Relaxed structures: Im-3m Nb(110) on Pna21 BiInO3(100)

6 cells of Nb(110) on 1 of BiInO3(100), with [1-1-1] along [010]; the film is strained by +3.1% and −1.5% in the plane and −1.1% along its normal. The learned potential PET-MAD placed the film on the substrate, for up to three pairs of terminations. DFT then relaxed up to 6 Å on each side of the interface, with the rest of the substrate held and the rest of the film rigid, and the same atoms of each slab alone.

The interface (Bi14In14Nb30O42), relaxed in r2SCAN+rVV10:
100
Lattice="5.6183 0 0 0 8.3225 0 0 0 44.8" pbc="T T F"
O 3.938 1.858 7.033
O 3.833 5.842 6.962
Bi 3.04 0.002 7.493
O 0.732 3.949 7.66
In 5.562 5.933 8.084
In 0.024 2.031 8.155
Bi 2.853 4.308 8.152
O 4.978 8.033 8.347
O 1.873 6.187 8.926
O 1.795 1.15 9.048
O 4.517 5.354 9.847
O 4.769 1.953 10.108
O 2.126 3.852 10.648
Bi 5.581 8.252 10.658
In 2.781 1.85 10.923
In 2.779 5.98 10.963
O 3.441 8.021 11.242
Bi 5.614 4.11 11.373
O 0.9 6.107 11.966
O 1.094 1.204 12.201
O 3.903 5.366 12.729
O 3.706 1.941 12.978
Bi 2.816 8.309 13.608
O 0.643 3.872 13.68
In 0.002 1.855 13.959
In 5.616 6.017 13.957
O 4.975 8.034 14.236
Bi 2.802 4.148 14.309
O 1.912 6.102 14.939
O 1.715 1.204 15.187
O 4.524 5.366 15.715
O 4.721 1.941 15.963
Bi 5.611 8.309 16.593
O 2.166 3.872 16.666
In 2.807 1.855 16.945
In 2.811 6.017 16.943
O 3.452 8.034 17.222
Bi 0.007 4.148 17.294
O 0.897 6.102 17.925
O 1.094 1.204 18.173
O 3.903 5.366 18.701
O 3.706 1.941 18.949
Bi 2.816 8.309 19.579
O 0.643 3.872 19.652
In 0.002 1.855 19.931
In 5.616 6.017 19.929
O 4.975 8.034 20.208
Bi 2.802 4.148 20.28
O 1.912 6.102 20.91
O 1.715 1.204 21.159
O 4.524 5.366 21.687
O 4.738 1.867 21.948
Bi 5.555 8.255 22.556
O 2.558 3.81 22.726
In 2.826 1.763 22.944
Bi 0.249 4.048 22.925
In 2.922 5.939 22.974
O 3.304 8.014 22.984
O 1.052 5.903 23.993
O 1.038 1.151 24.149
O 3.993 6.36 24.841
O 5.147 3.766 24.884
O 3.741 1.439 24.957
Bi 2.696 7.952 25.402
In 0.002 1.96 25.869
In 5.55 5.558 25.93
Bi 2.712 3.351 26.367
O 4.048 0.013 27.452
O 1.328 0.084 27.591
O 2.495 5.809 27.603
Nb 4.285 1.798 28.618
Nb 1.43 1.893 28.603
Nb 0.92 4.891 28.7
Nb 5.493 7.481 28.729
Nb 3.735 4.681 28.799
Nb 2.682 7.419 28.819
Nb 2.58 3.296 31.033
Nb 5.386 3.309 30.964
Nb 0.704 0.54 31.059
Nb 3.531 0.56 31.05
Nb 1.651 6.076 31.092
Nb 4.485 6.096 31.057
Nb 1.594 1.945 33.313
Nb 4.403 1.945 33.313
Nb 0.657 4.72 33.313
Nb 3.466 4.72 33.313
Nb 2.53 7.494 33.313
Nb 5.339 7.494 33.313
Nb 0.659 0.558 35.638
Nb 3.468 0.558 35.638
Nb 2.532 3.332 35.638
Nb 5.341 3.332 35.638
Nb 1.595 6.106 35.638
Nb 4.404 6.106 35.638
Nb 1.597 1.946 37.841
Nb 4.406 1.946 37.841
Nb 0.661 4.72 37.841
Nb 3.47 4.72 37.841
Nb 2.533 7.494 37.841
Nb 5.343 7.494 37.841

The strained slab of Im-3m Nb(110) alone (Nb30), relaxed in r2SCAN+rVV10:
30
Lattice="5.6183 0 0 0 8.3225 0 0 0 22.4" pbc="T T F"
Nb 1.648 1.886 6.673
Nb 4.457 1.886 6.673
Nb 0.711 4.66 6.673
Nb 3.52 4.66 6.673
Nb 2.584 7.435 6.673
Nb 5.393 7.435 6.673
Nb 0.712 0.501 8.877
Nb 3.521 0.501 8.877
Nb 2.585 3.276 8.877
Nb 5.394 3.276 8.877
Nb 1.649 6.05 8.877
Nb 4.458 6.05 8.877
Nb 1.651 1.89 11.2
Nb 4.46 1.89 11.2
Nb 0.715 4.664 11.2
Nb 3.524 4.664 11.2
Nb 2.588 7.438 11.2
Nb 5.397 7.438 11.2
Nb 0.717 0.502 13.524
Nb 3.526 0.502 13.524
Nb 2.589 3.277 13.524
Nb 5.399 3.277 13.524
Nb 1.653 6.051 13.524
Nb 4.462 6.051 13.524
Nb 1.655 1.89 15.727
Nb 4.464 1.89 15.727
Nb 0.718 4.665 15.727
Nb 3.528 4.665 15.727
Nb 2.591 7.439 15.727
Nb 5.4 7.439 15.727
